Relaxed surfaces of Bi3InO7 (C2221)

Miller indices refer to the conventional cell with roughly a = 7.9 Å, b = 10.8 Å, c = 7.7 Å. A slab's termination, or an adsorbate's site, needn't be the most stable one. Unless it was free, the lattice is the bulk crystal's, which may come from another functional.

A (110) slab (12 Bi, 4 In and 28 O atoms), relaxed in r2SCAN with the first 14 atoms held:
44
Lattice="6.6076 0 0 0 7.6483 0 0 0 26.9829" pbc="T T F"
O 5.327 1.912 11.892
O 5.318 5.736 11.898
O 2.619 0.306 11.951
O 2.29 3.42 12.004
O 0.309 4.228 13.454
O 3.091 5.736 13.529
O 0.158 7.342 13.752
In 2.267 0 14.051
Bi 5.828 1.797 14.128
Bi 5.39 5.621 14.08
In 2.344 3.824 14.156
O 4.453 3.518 14.455
O 1.52 1.912 14.679
O 4.302 0.404 14.753
O 5.012 5.627 7.197
Bi 1.449 1.647 7.447
O 2.35 7.287 7.393
O 3.736 2.009 7.549
Bi 0.619 5.701 7.517
In 4.308 7.546 7.808
O 0.176 3.541 7.948
In 4.737 3.715 7.975
O 6.376 0.225 8.113
O 1.504 1.668 9.573
O 0.698 5.739 9.671
O 4.409 7.375 9.905
O 4.427 4.039 9.993
Bi 6.562 0.022 10.424
Bi 3.325 1.992 10.839
Bi 6.543 3.914 11.14
Bi 3.28 5.872 11.138
O 5.64 5.653 16.128
O 2.264 4.261 16.213
O 2.092 7.342 16.25
O 5.88 1.983 16.274
Bi 1.261 1.611 17.029
Bi 4.59 0.111 17.097
Bi 4.274 3.954 17.172
O 3.263 1.922 17.644
Bi 1.378 5.781 17.597
O 0.2 0.159 18.085
O 3.446 5.735 18.183
O 0.744 3.239 18.558
O 6.08 3.332 18.888

A (110) slab (12 Bi, 4 In and 28 O atoms), relaxed in r2SCAN with the first 14 atoms held:
44
Lattice="6.6076 0 0 0 7.6483 0 0 0 26.9829" pbc="T T F"
O 5.327 1.912 11.892
O 5.318 5.736 11.898
O 2.619 0.306 11.951
O 2.29 3.42 12.004
O 0.309 4.228 13.454
O 3.091 5.736 13.529
O 0.158 7.342 13.752
In 2.267 0 14.051
Bi 5.828 1.797 14.128
Bi 5.39 5.621 14.08
In 2.344 3.824 14.156
O 4.453 3.518 14.455
O 1.52 1.912 14.679
O 4.302 0.404 14.753
O 5.012 5.625 7.198
Bi 1.449 1.646 7.446
O 2.35 7.286 7.388
O 3.736 2.008 7.548
Bi 0.619 5.701 7.518
In 4.307 7.545 7.806
O 0.176 3.54 7.95
In 4.737 3.713 7.974
O 6.375 0.224 8.111
O 1.505 1.665 9.572
O 0.699 5.74 9.671
O 4.407 7.376 9.904
O 4.424 4.035 9.992
Bi 6.562 0.022 10.423
Bi 3.327 1.992 10.839
Bi 6.542 3.912 11.142
Bi 3.28 5.872 11.138
O 5.622 5.661 16.133
O 2.259 4.256 16.218
O 2.1 7.337 16.249
O 5.88 1.949 16.287
Bi 1.268 1.607 17.016
Bi 4.589 0.124 17.084
Bi 4.257 3.973 17.178
O 3.265 1.925 17.629
Bi 1.367 5.791 17.605
O 0.233 0.156 18.096
O 3.426 5.73 18.202
O 0.729 3.23 18.548
O 6.071 3.247 18.894

A (011) slab (24 Bi, 8 In and 56 O atoms), relaxed in r2SCAN with the first 38 atoms held:
88
Lattice="7.806 0 0 0 13.1227 0 0 0 26.0573" pbc="T T F"
O 6.254 5.75 10.835
O 0 8.49 10.846
O 3.903 1.92 10.852
O 1.704 5.566 11.088
Bi 2.1 7.678 11.287
Bi 5.706 0.853 11.476
Bi 3.574 4.332 11.475
In 7.741 4.332 11.475
Bi 5.706 7.812 11.473
Bi 0.329 10.894 11.475
In 3.968 10.894 11.475
Bi 2.1 0.987 11.663
O 1.704 3.099 11.862
O 0 0.175 12.104
O 6.254 2.915 12.115
O 3.903 6.745 12.097
O 2.199 10.132 12.519
O 3.903 12.799 12.461
O 5.455 9.833 12.612
O 1.552 7.622 13.445
O 6.102 7.323 13.538
O 0 4.656 13.596
O 2.351 1.418 13.942
O 3.903 4.157 13.954
O 0 10.71 13.96
O 5.607 1.233 14.195
Bi 6.003 3.346 14.394
In 3.838 0 14.582
Bi 7.477 0 14.582
Bi 1.803 3.48 14.581
In 0.065 6.561 14.582
Bi 4.232 6.561 14.582
Bi 1.803 9.643 14.584
Bi 6.003 9.777 14.771
O 5.607 11.89 14.969
O 0 2.413 15.205
O 3.903 8.965 15.211
O 2.351 11.705 15.223
O 0.479 0.125 7.318
O 1.693 3.462 7.363
O 6.072 3.094 7.555
O 5.614 9.931 7.759
O 0.152 6.314 7.93
O 2.354 10.155 8.002
O 3.74 12.872 8.008
In 0.11 2.12 8.229
Bi 5.9 12.085 8.256
Bi 4.297 2.166 8.388
In 3.923 8.823 8.428
Bi 7.459 8.862 8.384
Bi 1.784 5.152 8.509
Bi 1.842 12.181 8.467
Bi 6.15 5.345 8.61
O 2.761 7.015 8.685
O 5.743 7.658 9.028
O 7.804 11.037 9.092
O 3.605 4.301 9.239
O 6.13 1.261 9.372
O 0.065 4.052 9.396
O 1.486 1.052 9.572
O 5.465 11.839 10.318
O 4.036 8.991 10.529
O 2.187 11.755 10.524
O 6.09 5.701 15.533
O 0.133 8.464 15.528
O 1.562 5.616 15.74
O 5.389 3.281 16.486
O 3.968 0.28 16.662
O 2.227 3.071 16.686
O 7.508 0.032 16.818
O 3.901 6.419 16.966
O 1.84 9.798 17.029
O 6.664 10.44 17.372
Bi 2.247 12.11 17.448
Bi 5.687 12.303 17.548
Bi 5.745 5.274 17.59
In 0.02 8.632 17.629
Bi 0.394 2.167 17.669
Bi 3.556 8.593 17.673
In 4.013 2.212 17.828
Bi 1.997 5.37 17.801
O 7.643 4.584 18.049
O 6.257 7.3 18.055
O 4.055 11.141 18.128
O 1.711 7.524 18.298
O 2.169 1.238 18.503
O 5.596 0.87 18.694
O 4.382 4.207 18.739

A (110) slab (12 Bi, 4 In and 28 O atoms), relaxed in r2SCAN with the first 18 atoms held:
44
Lattice="6.6076 0 0 0 7.6483 0 0 0 25.6072" pbc="T T F"
Bi 6.414 0 10.764
Bi 3.347 2.027 10.813
Bi 3.26 5.851 11.245
Bi 0.194 3.824 11.294
O 2.619 0.306 12.025
O 5.327 1.912 11.966
O 5.318 5.736 11.973
O 2.29 3.42 12.079
O 0.309 4.228 13.529
O 3.091 5.736 13.603
O 0.158 7.342 13.827
In 2.267 0 14.126
Bi 5.828 1.797 14.202
In 2.344 3.824 14.231
Bi 5.39 5.621 14.154
O 4.453 3.518 14.53
O 4.302 0.404 14.828
O 1.52 1.912 14.753
O 5.321 5.827 7.176
O 2.336 4.209 7.436
O 2.243 7.127 7.524
Bi 1.361 1.9 7.695
O 3.692 1.871 7.816
O 6.465 3.63 7.939
In 4.38 3.926 7.946
Bi 0.808 5.609 7.871
In 4.384 7.565 7.906
O 6.444 0.313 8.496
O 1.423 2.075 9.807
O 0.795 5.697 9.946
O 4.227 4.013 10.02
O 4.38 7.309 10
O 2.439 6.982 16.148
O 5.609 5.635 16.184
O 5.913 2.242 16.28
O 1.978 4.093 16.359
Bi 1.249 2.26 17.212
Bi 4.284 7.594 17.157
Bi 4.75 3.785 17.416
O 3.277 1.929 17.681
Bi 1.422 5.982 17.719
O 0.705 0.47 17.994
O 0.089 3.53 18.405
O 3.422 5.97 18.394

A (130) slab (24 Bi, 8 In and 56 O atoms), relaxed in r2SCAN with the first 34 atoms held:
88
Lattice="7.6483 0 0 0 12.8658 0 0 0 27.2265" pbc="T T F"
O 3.518 8.612 11.251
O 0.404 8.597 11.585
O 1.912 2 11.823
O 5.736 2.005 11.833
Bi 2.027 4.291 11.786
In 3.824 10.597 12.023
In 0 10.716 11.969
Bi 5.851 4.156 12.205
O 1.912 6.442 12.159
O 5.736 6.446 12.169
O 4.228 12.715 12.407
O 7.342 12.701 12.741
O 1.912 11.06 12.882
O 0.306 4.332 13.2
O 3.42 4.594 13.408
Bi 1.797 0.469 13.527
Bi 0 7.403 13.477
Bi 5.621 0.874 13.7
Bi 3.824 6.805 13.749
O 7.244 9.615 13.819
O 4.13 9.876 14.027
O 5.736 3.149 14.345
O 3.518 1.508 14.486
O 0.404 1.493 14.82
Bi 2.027 10.053 15.021
O 1.912 7.762 15.058
O 5.736 7.766 15.067
In 0 3.611 15.204
In 3.824 3.493 15.258
Bi 5.851 9.917 15.44
O 1.912 12.204 15.394
O 5.736 12.208 15.404
O 4.228 5.611 15.642
O 7.342 5.596 15.976
O 3.272 10.988 7.226
Bi 5.666 2.595 7.315
Bi 3.435 8.861 7.377
O 0.19 11.417 7.406
O 5.706 4.813 7.825
O 7.559 2.878 8.243
O 5.235 9.129 8.359
O 3.981 2.801 8.487
Bi 1.848 11.543 8.631
Bi 6.118 11.401 8.694
O 1.884 0.747 8.948
O 5.837 0.805 8.868
In 3.891 4.856 8.939
In 7.571 4.948 8.86
O 1.976 9.289 8.892
O 3.507 6.99 9.059
O 0.159 6.988 9.284
O 1.903 4.803 9.585
Bi 7.637 1.616 10.043
O 0.218 11.546 10.04
O 3.342 11.689 10.113
Bi 3.728 1.093 10.292
Bi 1.842 7.653 10.312
Bi 5.511 8.129 10.288
O 7.209 3.971 10.671
O 4.185 4.311 10.949
O 5.732 10.162 11.082
O 1.908 4.046 16.144
O 0.361 9.897 16.277
O 3.385 10.237 16.555
Bi 7.552 0.25 16.935
Bi 1.686 6.079 16.938
Bi 5.666 6.555 16.915
O 7.166 2.52 17.113
O 4.042 2.662 17.186
Bi 3.813 12.592 17.184
O 5.727 9.405 17.641
O 3.983 7.221 17.942
O 7.331 7.219 18.167
O 5.708 0.596 18.279
O 5.8 4.919 18.335
In 0.067 9.352 18.288
O 2.013 0.537 18.359
In 3.747 9.26 18.366
Bi 2.294 2.808 18.532
Bi 5.673 2.665 18.595
O 0.157 11.407 18.74
O 1.411 5.079 18.867
O 3.735 11.331 18.984
O 1.882 9.396 19.401
O 4.014 2.792 19.82
Bi 7.259 5.347 19.849
Bi 1.842 11.613 19.912
O 7.096 3.22 20.001

A (100) slab (18 Bi, 6 In and 42 O atoms), relaxed in r2SCAN with the first 28 atoms held:
66
Lattice="7.6483 0 0 0 10.6634 0 0 0 26.0173" pbc="T T F"
O 4.13 1.525 10.981
O 3.518 9.138 10.981
O 7.244 1.228 11.133
O 0.404 9.436 11.133
Bi 2.027 2.503 11.232
Bi 5.621 8.16 11.232
Bi 5.851 2.829 11.529
Bi 1.797 7.835 11.529
O 3.42 4.104 11.629
O 4.228 6.559 11.629
O 0.306 3.807 11.78
O 7.342 6.857 11.78
Bi 0 0 13.004
O 1.912 1.587 13.332
O 5.736 1.598 13.332
O 5.736 4.358 13.332
In 0 5.332 13.267
O 1.912 6.305 13.332
O 1.912 9.066 13.332
O 5.736 9.076 13.332
In 3.824 5.332 13.398
Bi 3.824 0 13.661
O 3.518 3.807 14.884
O 4.13 6.857 14.884
O 0.404 4.104 15.036
O 7.244 6.559 15.036
Bi 5.621 2.829 15.135
Bi 2.027 7.835 15.135
Bi 5.755 2.688 7.209
O 0.441 3.997 7.192
O 7.207 6.667 7.192
Bi 1.894 7.976 7.209
Bi 1.711 2.343 7.655
Bi 5.937 8.32 7.655
O 4.279 1.471 7.947
O 3.37 9.193 7.947
O 7.332 1.508 7.983
O 0.316 9.155 7.983
O 5.587 4.078 8.793
Bi 0 5.332 8.765
O 2.062 6.585 8.793
In 0 0 9.44
In 3.824 0 9.422
O 2.097 3.595 9.36
O 5.552 7.068 9.36
O 1.876 0.975 9.535
O 5.772 9.688 9.535
Bi 3.824 5.332 9.718
O 4.236 1.288 15.595
O 3.413 9.376 15.595
Bi 1.795 2.524 15.678
Bi 5.853 8.14 15.678
O 7.232 1.623 15.784
O 0.417 9.04 15.784
O 5.687 3.97 16.789
Bi 0 5.332 16.847
O 1.961 6.694 16.789
Bi 3.824 5.332 16.937
In 0 0 17.056
In 3.824 0 17.274
O 2.006 3.893 17.255
O 5.643 6.77 17.255
O 1.867 0.722 17.372
O 5.781 9.941 17.372
O 4.122 0.576 19.489
O 3.527 10.087 19.489
